Relaxed structures: Im-3m W(110) on I41/amd ZrSiO4(110)

8 cells of W(110) on 2 of ZrSiO4(110), with [1-1-1] along [1-1-1]; the film is strained by +1.4% and −2.2% in the plane and +0.4% along its normal. The learned potential PET-MAD placed the film on the substrate, for up to three pairs of terminations. DFT then relaxed up to 6 Å on each side of the interface, with the rest of the substrate held and the rest of the film rigid, and the same atoms of each slab alone.

The interface (O64Si16W48Zr16), relaxed in r2SCAN+rVV10:
144
Lattice="5.5484 0 0 0.9175 10.0844 0 0 0 44.8" pbc="T T F"
O 4.196 1.093 6.832
O 4.6 3.938 6.817
O 1.88 6.136 6.832
O 2.284 8.98 6.817
Si 4.391 2.52 7.62
Si 2.075 7.562 7.62
Zr 6.004 5.04 7.863
Zr 3.689 10.082 7.863
O 3.037 2.237 8.562
O 5.733 2.816 8.577
O 0.722 7.279 8.562
O 3.418 7.858 8.577
O 1.321 0.418 9.263
O 1.903 4.628 9.272
O 4.554 5.46 9.263
O 5.136 9.671 9.272
Si 5.547 0.001 10.119
Zr 1.616 2.522 10.092
Si 3.232 5.043 10.119
Zr 4.849 7.564 10.092
O 5.413 1.362 10.979
O 3.372 3.679 10.974
O 3.097 6.404 10.979
O 1.057 8.722 10.974
O 2.636 1.364 11.572
O 0.598 3.677 11.574
O 5.869 6.407 11.572
O 3.831 8.719 11.574
Si 2.774 0 12.44
Zr 4.391 2.521 12.44
Si 0.459 5.042 12.44
Zr 2.075 7.563 12.44
O 4.078 0.438 13.301
O 4.703 4.604 13.301
O 1.763 5.481 13.301
O 2.387 9.646 13.301
O 0.312 2.083 13.914
O 2.921 2.959 13.914
O 3.545 7.125 13.914
O 6.154 8.002 13.914
Zr 0 0 14.775
Si 1.616 2.521 14.775
Zr 3.233 5.042 14.775
Si 4.849 7.563 14.775
O 1.762 1.153 15.636
O 1.471 3.889 15.636
O 4.995 6.195 15.636
O 4.704 8.932 15.636
O 4.537 1.153 16.249
O 4.245 3.889 16.249
O 2.221 6.195 16.249
O 1.929 8.932 16.249
Zr 2.774 0 17.11
Si 4.391 2.521 17.11
Zr 0.459 5.042 17.11
Si 2.075 7.563 17.11
O 3.086 2.083 17.972
O 5.695 2.959 17.972
O 0.771 7.125 17.972
O 3.38 8.002 17.972
O 1.304 0.438 18.584
O 1.929 4.604 18.584
O 4.537 5.481 18.584
O 5.162 9.646 18.584
Si 0 0 19.446
Zr 1.616 2.521 19.446
Si 3.233 5.042 19.446
Zr 4.849 7.563 19.446
O 5.396 1.37 20.301
O 3.38 3.678 20.309
O 3.086 6.407 20.309
O 1.07 8.714 20.301
O 2.608 1.365 20.935
O 0.611 3.679 20.925
O 5.856 6.406 20.924
O 3.858 8.72 20.935
Si 2.775 0 21.806
Zr 4.38 2.513 21.777
Si 0.459 5.042 21.79
Zr 2.086 7.572 21.777
O 4.077 0.471 22.653
O 4.741 4.577 22.688
O 1.726 5.508 22.688
O 2.39 9.614 22.653
O 2.869 3.034 23.215
O 3.597 7.051 23.215
O 0.262 2.101 23.263
O 6.205 7.984 23.263
Si 1.595 2.521 24.07
Zr 3.234 5.043 24.081
Si 4.872 7.564 24.07
Zr 0.001 0 24.16
O 1.859 1.098 24.788
O 4.608 8.988 24.787
O 1.434 3.83 25.066
O 5.034 6.256 25.066
W 1.847 1.168 26.835
W 5.518 3.696 26.806
W 2.828 3.785 26.829
W 3.641 6.302 26.829
W 0.951 6.391 26.806
W 4.622 8.919 26.835
W 4.631 1.313 26.977
W 1.838 8.773 26.977
W 1.843 5.043 29.034
W 4.626 5.043 29.033
W 0.002 0.001 29.106
W 2.776 0.001 29.127
W 0.923 2.536 29.066
W 3.676 2.526 29.096
W 2.793 7.561 29.096
W 5.546 7.551 29.066
W 1.846 1.262 31.337
W 4.625 1.267 31.336
W 2.77 3.788 31.321
W 5.546 3.784 31.311
W 0.923 6.303 31.311
W 3.7 6.299 31.321
W 1.844 8.819 31.336
W 4.624 8.825 31.337
W 0.002 0.001 33.569
W 2.776 0.001 33.569
W 0.925 2.522 33.569
W 3.699 2.522 33.569
W 1.848 5.043 33.569
W 4.622 5.043 33.569
W 2.771 7.565 33.569
W 5.545 7.565 33.569
W 1.852 1.26 35.804
W 4.627 1.26 35.804
W 2.775 3.782 35.804
W 5.549 3.782 35.804
W 0.924 6.303 35.804
W 3.698 6.303 35.804
W 1.847 8.824 35.804
W 4.621 8.824 35.804
W 0.927 2.519 37.965
W 3.702 2.519 37.965
W 1.851 5.04 37.965
W 4.625 5.04 37.965
W 2.773 7.561 37.965
W 5.548 7.561 37.965
W 0.922 10.082 37.965
W 3.696 10.082 37.965

The strained slab of Im-3m W(110) alone (W48), relaxed in r2SCAN+rVV10:
48
Lattice="5.5484 0 0 0.9175 10.0844 0 0 0 25.6" pbc="T T F"
W 1.851 1.263 7.259
W 4.625 1.263 7.259
W 2.774 3.784 7.259
W 5.548 3.784 7.259
W 0.923 6.305 7.259
W 3.697 6.305 7.259
W 1.845 8.826 7.259
W 4.62 8.826 7.259
W 0.001 0.003 9.428
W 2.776 0.003 9.428
W 0.924 2.524 9.428
W 3.699 2.524 9.428
W 1.847 5.045 9.428
W 4.622 5.045 9.428
W 2.77 7.566 9.428
W 5.545 7.566 9.428
W 1.85 1.264 11.684
W 4.624 1.264 11.684
W 2.773 3.785 11.684
W 5.547 3.785 11.684
W 0.921 6.306 11.684
W 3.696 6.306 11.684
W 1.844 8.827 11.683
W 4.619 8.827 11.684
W 0.001 0.004 13.924
W 2.775 0.004 13.924
W 0.924 2.525 13.924
W 3.698 2.525 13.924
W 1.847 5.046 13.924
W 4.621 5.046 13.924
W 2.769 7.567 13.924
W 5.544 7.567 13.924
W 1.851 1.263 16.159
W 4.625 1.263 16.159
W 2.774 3.784 16.159
W 5.548 3.784 16.159
W 0.923 6.305 16.159
W 3.697 6.305 16.159
W 1.846 8.826 16.159
W 4.62 8.826 16.159
W 0.004 0 18.32
W 2.778 0 18.32
W 0.926 2.521 18.32
W 3.701 2.521 18.32
W 1.849 5.043 18.32
W 4.624 5.043 18.32
W 2.772 7.564 18.32
W 5.546 7.564 18.32
